Relaxed surfaces of CoCu3Be4 (Im-3m)

Miller indices refer to the conventional cell with roughly a = 5.3 Å. A slab's termination, or an adsorbate's site, needn't be the most stable one. Unless it was free, the lattice is the bulk crystal's, which may come from another functional.

A (110) slab (12 Be, 3 Co and 9 Cu atoms, net moment 3.5 μB), relaxed in r2SCAN with the first 8 atoms held:
24
Lattice="4.5973 0 0 -1.5324 4.3344 0 0 0 23.5241" pbc="T T F"
Be 0.766 1.084 10.824
Cu 3.065 1.084 10.824
Cu 0 3.251 10.824
Be 2.299 3.251 10.824
Co 0 0 12.7
Be 2.299 0 12.7
Be -0.766 2.167 12.7
Cu 1.532 2.167 12.7
Cu 3.079 1.073 7.075
Cu -0.015 3.261 7.075
Be 0.786 1.111 7.157
Be 2.279 3.223 7.157
Be 2.299 0 8.916
Be -0.766 2.167 8.916
Cu 0 0 8.973
Co 1.532 2.167 8.974
Be 0.749 1.06 14.557
Cu 3.064 1.084 14.571
Cu 0.001 3.25 14.571
Be 2.315 3.274 14.557
Co 1.532 2.167 16.301
Cu 0 0 16.451
Be 2.299 0 16.482
Be -0.766 2.167 16.482

A (100) slab (16 Be, 4 Co and 12 Cu atoms, net moment 4.6 μB), relaxed in r2SCAN with the first 16 atoms held:
32
Lattice="5.3085 0 0 0 5.3085 0 0 0 23.4298" pbc="T T F"
Cu 0 0 9.724
Cu 2.654 0 9.724
Cu 0 2.654 9.724
Co 2.654 2.654 9.724
Be 1.327 1.327 11.051
Be 3.981 1.327 11.051
Be 1.327 3.981 11.051
Be 3.981 3.981 11.051
Co 0 0 12.378
Cu 2.654 0 12.378
Cu 0 2.654 12.378
Cu 2.654 2.654 12.378
Be 1.327 1.327 13.706
Be 3.981 1.327 13.706
Be 1.327 3.981 13.706
Be 3.981 3.981 13.706
Cu 2.654 0 7.034
Cu 0 2.654 7.034
Cu 2.654 2.654 7.036
Co 0 0 7.164
Be 1.352 1.352 8.345
Be 3.956 1.352 8.345
Be 1.352 3.956 8.345
Be 3.956 3.956 8.345
Co 2.654 2.654 14.995
Cu 2.654 0 15.06
Cu 0 2.654 15.06
Cu 0 0 15.159
Be 1.401 1.401 16.193
Be 3.908 1.401 16.193
Be 1.401 3.908 16.193
Be 3.908 3.908 16.193

A (310) slab (28 Be, 7 Co and 21 Cu atoms, net moment 8.1 μB), relaxed in r2SCAN with the first 24 atoms held:
56
Lattice="5.3085 0 0 -2.6542 8.3934 0 0 0 25.0515" pbc="T T F"
Be 1.327 0 10.427
Be 3.981 0 10.427
Cu 0 4.197 10.427
Cu 2.654 4.197 10.427
Be 1.327 2.518 11.267
Be 3.981 2.518 11.267
Cu 0 6.715 11.267
Co 2.654 6.715 11.267
Cu 0 0.839 12.106
Cu 2.654 0.839 12.106
Be -1.327 5.036 12.106
Be 1.327 5.036 12.106
Co 0 3.357 12.945
Cu 2.654 3.357 12.945
Be -1.327 7.554 12.945
Be 1.327 7.554 12.945
Be 1.327 1.679 13.785
Be 3.981 1.679 13.785
Cu 0 5.875 13.785
Cu 2.654 5.875 13.785
Cu 0 0 14.624
Co 2.654 0 14.624
Be -1.327 4.197 14.624
Be 1.327 4.197 14.624
Cu 0 2.646 7.129
Cu 2.654 2.632 7.135
Be -1.22 6.579 7.249
Be 1.22 6.579 7.249
Cu 2.654 5.014 7.844
Be 1.373 0.919 7.917
Be 3.936 0.919 7.917
Co 0 5.022 8.017
Cu 2.654 7.608 8.64
Cu 0 7.61 8.734
Be 1.338 3.351 8.78
Be 3.97 3.351 8.78
Cu 0 1.665 9.6
Co 2.654 1.673 9.622
Be -1.358 5.897 9.572
Be 1.358 5.897 9.572
Cu 2.654 2.526 15.439
Cu 0 2.535 15.459
Be -1.304 6.742 15.509
Be 1.304 6.742 15.509
Be 1.367 0.805 16.27
Be 3.942 0.805 16.27
Cu 0 4.973 16.335
Co 2.654 5.012 16.277
Be 1.407 3.374 17.19
Be 3.902 3.374 17.19
Cu 2.654 7.598 17.204
Cu 0 7.551 17.271
Co 0 1.642 17.835
Be -1.4 5.847 17.76
Be 1.4 5.847 17.76
Cu 2.654 1.607 17.952

A (211) slab (20 Be, 5 Co and 15 Cu atoms, net moment 5 μB), relaxed in r2SCAN with the first 16 atoms held:
40
Lattice="4.5973 0 0 0 7.5073 0 0 0 23.8923" pbc="T T F"
Cu 1.532 1.877 10.321
Be 3.831 1.877 10.321
Cu 1.532 5.63 10.321
Be 3.831 5.63 10.321
Cu 0 0 11.404
Be 2.299 0 11.404
Co 0 3.754 11.404
Be 2.299 3.754 11.404
Be 0.766 1.877 12.488
Cu 3.065 1.877 12.488
Be 0.766 5.63 12.488
Cu 3.065 5.63 12.488
Co 1.532 0 13.572
Be 3.831 0 13.572
Cu 1.532 3.754 13.572
Be 3.831 3.754 13.572
Cu 1.429 0 7.188
Be 3.736 3.754 7.172
Be 3.755 0 7.299
Co 1.439 3.754 7.319
Be 2.372 1.845 8.092
Cu 0.04 1.876 8.1
Cu 0.04 5.631 8.1
Be 2.372 5.663 8.092
Be 0.718 0 9.279
Co 3.043 0 9.285
Be 0.701 3.754 9.326
Cu 3.036 3.754 9.27
Be 2.349 1.824 14.622
Cu 0.048 1.876 14.64
Cu 0.048 5.631 14.64
Be 2.349 5.684 14.622
Co 3.026 3.754 15.66
Be 0.788 0 15.756
Cu 3.096 0 15.86
Be 0.69 3.754 15.87
Cu 1.624 1.882 16.707
Be 3.86 2.053 16.657
Be 3.86 5.454 16.657
Cu 1.624 5.626 16.707
